Relaxed surfaces of SbLi3F2O6H6 (R-3m)

Miller indices refer to the conventional cell with roughly a = 6.1 Å, c = 13.1 Å. A slab's termination, or an adsorbate's site, needn't be the most stable one. Unless it was free, the lattice is the bulk crystal's, which may come from another functional.

A (01-12) slab (6 F, 18 H, 9 Li, 18 O and 3 Sb atoms), relaxed in r2SCAN+rVV10 with the first 26 atoms held:
54
Lattice="5.6817 0 0 0 6.1055 0 0 0 27.2717" pbc="T T F"
H 4.869 3.053 11.287
O 1.069 0 11.459
F 1.121 3.053 11.545
F 3.917 0 11.58
Li 2.519 1.526 11.562
Li 2.519 4.579 11.562
O 3.97 3.053 11.666
H 0.17 0 11.838
H 0.492 1.838 12.936
H 0.492 4.267 12.936
Li 4.16 0 13.636
O 2.802 1.613 13.65
O 5.517 1.613 13.622
Sb 4.16 3.053 13.636
O 2.802 4.493 13.65
O 5.517 4.493 13.622
H 2.145 1.838 14.335
H 2.145 4.267 14.335
H 2.468 0 15.434
O 4.349 3.053 15.606
F 4.402 0 15.691
Li 0.118 1.526 15.709
F 1.516 3.053 15.727
Li 0.118 4.579 15.709
O 1.569 0 15.813
H 3.45 3.053 15.985
F 4.919 3.053 7.012
H 1.556 0 7.092
Li 4.804 1.374 7.353
Li 4.804 4.731 7.353
O 0.67 0 7.495
F 3.514 0 7.52
H 2.866 1.234 8.771
H 2.866 4.871 8.771
Sb 0.873 0 9.474
O 5.214 1.45 9.508
O 2.211 1.458 9.46
O 2.211 4.648 9.46
O 5.214 4.656 9.508
Li 0.918 3.053 9.648
H 4.548 1.215 10.18
H 4.548 4.89 10.18
H 3.65 1.198 16.942
H 3.65 4.908 16.942
Li 1.717 3.053 17.568
O 3.105 1.441 17.716
O 3.105 4.665 17.716
Sb 1.757 0 17.842
O 0.411 1.482 17.767
O 0.411 4.624 17.767
H 5.265 1.384 18.257
H 5.265 4.722 18.257
O 1.875 0 19.782
H 1.014 0 20.21

A (10-11) slab (12 F, 36 H, 18 Li, 36 O and 6 Sb atoms), relaxed in r2SCAN+rVV10 with the first 40 atoms held:
108
Lattice="6.1055 0 0 0 9.5839 0 0 0 29.0306" pbc="T T F"
Li 1.526 3.82 12.057
Li 4.579 3.82 12.057
Li 1.526 8.612 12.057
Li 4.579 8.612 12.057
H 1.214 1.232 13.123
H 4.891 1.232 13.123
H 1.838 6.024 13.123
H 4.267 6.024 13.123
O 1.44 2.155 13.347
O 4.666 2.155 13.347
F 3.053 4.505 13.276
O 1.613 6.947 13.347
O 4.493 6.947 13.347
F 0 9.297 13.276
O 0 4.457 13.364
O 3.053 9.249 13.364
H 3.053 0.443 13.952
H 0 5.235 13.952
Sb 0 2.847 14.515
Li 3.053 2.847 14.515
Li 0 7.639 14.515
Sb 3.053 7.639 14.515
H 0 0.459 15.078
H 3.053 5.251 15.078
O 0 1.237 15.666
O 1.44 3.54 15.683
O 4.666 3.54 15.683
O 3.053 6.029 15.666
O 1.613 8.332 15.683
O 4.493 8.332 15.683
F 3.053 1.19 15.755
F 0 5.982 15.755
H 1.214 4.462 15.908
H 4.891 4.462 15.908
H 1.838 9.254 15.908
H 4.267 9.254 15.908
Li 1.526 1.875 16.974
Li 4.579 1.875 16.974
Li 1.526 6.667 16.974
Li 4.579 6.667 16.974
F 3.288 2.213 7.241
F 5.87 7.005 7.241
Li 4.443 0.935 7.264
Li 4.716 5.727 7.264
H 2.114 3.149 7.832
H 0.939 7.941 7.832
H 4.262 3.269 7.864
H 4.896 8.061 7.864
O 6.041 1.431 8.187
O 3.117 6.223 8.187
O 4.573 4.087 8.347
O 4.585 8.879 8.347
H 0.502 2.189 8.406
H 2.551 6.981 8.406
O 1.631 3.752 8.462
O 1.422 8.544 8.462
Sb 3.039 4.712 9.45
Sb 0.014 9.504 9.45
Li 6.105 4.325 9.655
Li 3.054 9.117 9.655
H 2.983 2.344 10.365
H 0.069 7.136 10.365
O 1.478 0.702 10.539
O 1.575 5.494 10.539
O 4.693 0.666 10.624
O 4.465 5.458 10.624
H 1.151 1.579 10.837
H 4.94 1.584 10.848
O 3.119 3.211 10.77
H 1.902 6.371 10.837
H 4.218 6.376 10.848
O 6.039 8.003 10.77
F 0.049 3.051 10.967
F 3.003 7.843 10.967
F 6.056 2.644 18.064
F 3.102 7.436 18.064
H 1.166 4.11 18.183
H 4.955 4.115 18.193
H 1.887 8.902 18.183
H 4.204 8.907 18.193
O 2.986 2.483 18.261
O 0.066 7.275 18.261
O 1.64 0.236 18.407
O 1.412 5.028 18.407
O 4.531 0.2 18.491
O 4.627 4.992 18.491
H 3.122 3.351 18.665
H 6.036 8.143 18.665
Li 0.001 1.37 19.376
Li 3.052 6.162 19.376
Sb 3.066 0.983 19.581
Sb 6.092 5.775 19.581
O 4.475 1.942 20.569
H 5.604 3.506 20.625
O 4.684 6.734 20.569
H 3.554 8.298 20.625
O 1.532 1.608 20.684
O 1.521 6.4 20.684
O 0.064 4.263 20.844
O 2.989 9.055 20.844
H 1.843 2.426 21.167
H 3.992 2.545 21.199
H 1.209 7.218 21.167
H 5.167 7.337 21.199
F 2.818 3.482 21.79
Li 1.663 4.759 21.767
F 0.235 8.274 21.79
Li 1.39 9.551 21.767

A (11-20) slab (8 F, 24 H, 12 Li, 24 O and 4 Sb atoms), relaxed in r2SCAN+rVV10:
72
Lattice="5.6817 0 0 -0.8792 8.2938 0 0 0 26.491" pbc="T T F"
O 4.214 0.138 7.217
O 1.402 0.153 7.197
H 1.676 1.086 7.187
Li 3.894 2.018 7.428
H 2.592 7.821 7.358
F 2.323 2.716 7.868
H 0.594 2.428 8.474
Sb -0.874 8.26 8.523
H 3.959 6.041 8.648
O 4.904 6.309 8.606
O 5.428 1.978 8.653
Li 2.28 4.313 8.739
F 2.268 6.128 8.863
H 2.139 0.424 9.846
H 2.897 7.518 9.881
O 4.347 0.003 10.041
Li 0.741 6.207 10.117
O 0.436 8.26 10.055
O 3.777 4.025 10.235
O 1.062 4.089 10.302
H 4.42 4.747 10.337
Li 4.278 1.964 10.442
H 0.439 3.372 10.511
H 1.779 1.709 11.69
O 2.664 2.118 11.688
Sb 2.456 4.091 11.717
O 2.286 6.055 11.729
F -0.598 6.203 11.736
H 3.193 6.417 11.731
Li -0.805 8.207 11.678
F -0.139 1.992 11.783
H 4.487 4.78 12.898
H 0.464 3.379 12.956
O 3.837 4.091 13.135
O 1.113 4.076 13.167
Li 0.812 6.179 13.18
Li 4.093 2.032 13.311
O 3.515 8.223 13.324
O 0.556 8.238 13.356
H 2.866 7.526 13.535
H 2.085 0.633 13.593
F 2.262 6.139 14.708
O -0.115 1.908 14.762
F 2.683 2.056 14.755
H 0.792 2.27 14.76
Li 2.476 4.06 14.813
H 4.18 5.856 14.801
O -0.617 6.265 14.803
Sb -0.825 8.238 14.774
Li 0.997 6.111 16.049
H 2.84 7.519 15.98
H 2.019 0.601 16.154
O 3.463 8.235 16.189
O 0.497 8.172 16.256
Li 4.021 2.06 16.374
O 1.067 4.149 16.45
O 3.717 4.113 16.436
H 0.496 3.371 16.61
H 4.541 4.571 16.645
F -0.133 1.981 17.628
Li 5.56 0.166 17.752
H 1.558 1.894 17.843
O 2.148 6.125 17.838
O 2.503 2.163 17.885
Sb 2.407 4.114 17.968
H 2.995 6.575 18.017
F 4.725 6.863 18.623
H 0.191 3.674 19.133
Li 0.613 6.165 19.063
O 0.934 4.285 19.274
O 3.803 4.3 19.294
H 4.077 5.233 19.304

A (02-21) slab (8 F, 24 H, 12 Li, 24 O and 4 Sb atoms), relaxed in r2SCAN+rVV10 with the first 36 atoms held:
72
Lattice="6.1055 0 0 -3.0528 9.0847 0 0 0 25.7391" pbc="T T F"
H 3.053 5.733 10.745
O 3.053 4.76 10.818
F 0 4.752 10.919
O 1.613 0.189 10.966
O 4.493 0.189 10.966
H 1.838 1.086 11.276
H 4.267 1.086 11.276
Li 1.526 3.517 11.573
Li 4.579 3.517 11.573
Sb 0 8.059 11.573
Li 3.053 8.059 11.573
H -1.214 5.947 11.87
H 1.214 5.947 11.87
F 3.053 2.281 12.227
O -1.44 6.844 12.18
O 1.44 6.844 12.18
O 0 2.273 12.327
H 0 1.3 12.4
H 3.053 0.678 13.339
O 0 8.79 13.412
F 3.053 8.782 13.512
O 1.44 4.218 13.559
O 4.666 4.218 13.559
H -1.214 5.115 13.869
H 1.214 5.115 13.869
Sb 0 3.004 14.166
Li 3.053 3.004 14.166
Li -1.526 7.546 14.166
Li 1.526 7.546 14.166
H 1.214 0.892 14.463
H 4.891 0.892 14.463
O 1.44 1.789 14.773
O 4.666 1.789 14.773
F 0 6.31 14.82
O 3.053 6.302 14.921
H 3.053 5.33 14.994
O 3.053 3.17 7.173
H 3.053 2.208 7.316
O -1.588 5.284 8.44
O 1.588 5.284 8.44
F 3.053 0.668 8.459
H -1.908 6.198 8.46
H 1.908 6.198 8.46
Sb 3.053 4.052 8.888
Li -1.399 8.634 8.99
Li 1.399 8.634 8.99
F 3.053 7.772 9.058
Li 0 4.125 9.16
H 1.808 1.982 9.267
H 4.298 1.982 9.267
O 1.593 2.867 9.6
O 4.513 2.867 9.6
H 0 6.383 9.723
O 0 7.358 9.722
O 0 3.705 16.018
H 0 4.679 16.016
O -1.593 8.195 16.139
O 1.593 8.195 16.139
H -1.808 9.081 16.472
H 1.808 9.081 16.472
Li 0 6.938 16.579
Li 1.399 2.428 16.749
Li 4.707 2.428 16.749
F 3.053 3.291 16.681
Sb 3.053 7.01 16.851
F 0 1.309 17.28
H 1.908 4.865 17.279
H 4.198 4.865 17.279
O -1.588 5.778 17.299
O 1.588 5.778 17.299
H 3.053 8.854 18.423
O 3.053 7.893 18.566
